Relaxed crystal structures

MoF3 (Fd-3m), relaxed in r2SCAN+U:
{"group": "Fd-3m", "origin": 2, "cell": {"a": 11.049}, "sites": [["Mo", "16c", 0, 0, 0], ["F", "48f", 0.3101, 0.125, 0.125]]}

Mo2HF7 (I41md), relaxed in r2SCAN+U:
{"group": "I4_1md", "cell": {"a": 7.754, "c": 11.188}, "sites": [["Mo", "8b", 0, 0.2514, 0.125], ["F", "4a", 0, 0, 0.1935], ["F", "4a", 0, 0, 0.8108], ["F", "16c", 0.1829, 0.1815, 0.001], ["F", "4a", 0, 0, 0.4349], ["H", "4a", 0, 0, 0.3517]]}

Mo2ClF5 (I41md), relaxed in r2SCAN+U:
{"group": "I4_1md", "cell": {"a": 8.182, "c": 10.71}, "sites": [["Mo", "8b", 0, 0.2626, 0.125], ["Cl", "4a", 0, 0, 0.2361], ["F", "4a", 0, 0, 0.8025], ["F", "16c", 0.1685, 0.1833, -0.0035]]}

Mo2BrF5 (I41md), relaxed in r2SCAN+U:
{"group": "I4_1md", "cell": {"a": 8.326, "c": 10.52}, "sites": [["Mo", "8b", 0, 0.2666, 0.125], ["Br", "4a", 0, 0, 0.2534], ["F", "4a", 0, 0, 0.7992], ["F", "16c", 0.1644, 0.1834, -0.0046]]}

MoClF2 (I41/amd), relaxed in r2SCAN+U:
{"group": "I4_1/amd", "origin": 1, "cell": {"a": 8.519, "c": 10.397}, "sites": [["Mo", "8c", 0, 0.25, 0.125], ["Cl", "8e", 0, 0, 0.2477], ["F", "16g", 0.1678, 0.1678, 0]]}

Mo2ClF5 (I-4m2), relaxed in r2SCAN+U:
{"group": "I-4m2", "cell": {"a": 8.191, "c": 10.732}, "sites": [["Mo", "8i", 0.2602, 0, 0.1207], ["Cl", "4e", 0, 0, 0.2327], ["F", "4f", 0, 0.5, 0.9494], ["F", "8g", 0.1805, 0.1805, 0], ["F", "8h", 0.3301, 0.8301, 0.25]]}

MoBrF2 (I41/amd), relaxed in r2SCAN+U:
{"group": "I4_1/amd", "origin": 1, "cell": {"a": 8.766, "c": 10.087}, "sites": [["Mo", "8c", 0, 0.25, 0.125], ["Br", "8e", 0, 0, 0.2699], ["F", "16g", 0.1638, 0.1638, 0]]}

MoClF2 (P42/mnm), relaxed in r2SCAN+U:
{"group": "P4_2/mnm", "cell": {"a": 5.079, "c": 10.471}, "sites": [["Mo", "4e", 0, 0, 0.3243], ["Cl", "4f", 0.2706, 0.2706, 0], ["F", "8j", 0.288, 0.288, 0.3108]]}

MoClF2 (Cc), relaxed in r2SCAN+U:
{"group": "Cc", "cell": {"a": 9.342, "b": 5.705, "c": 6.112, "beta": 123.7}, "sites": [["Mo", "4a", 0, 0.727, 0], ["Cl", "4a", 0.0926, 0.1049, 0.2313], ["F", "4a", 0.9463, 0.5639, 0.2547], ["F", "4a", 0.2542, 0.6317, 0.2581]]}
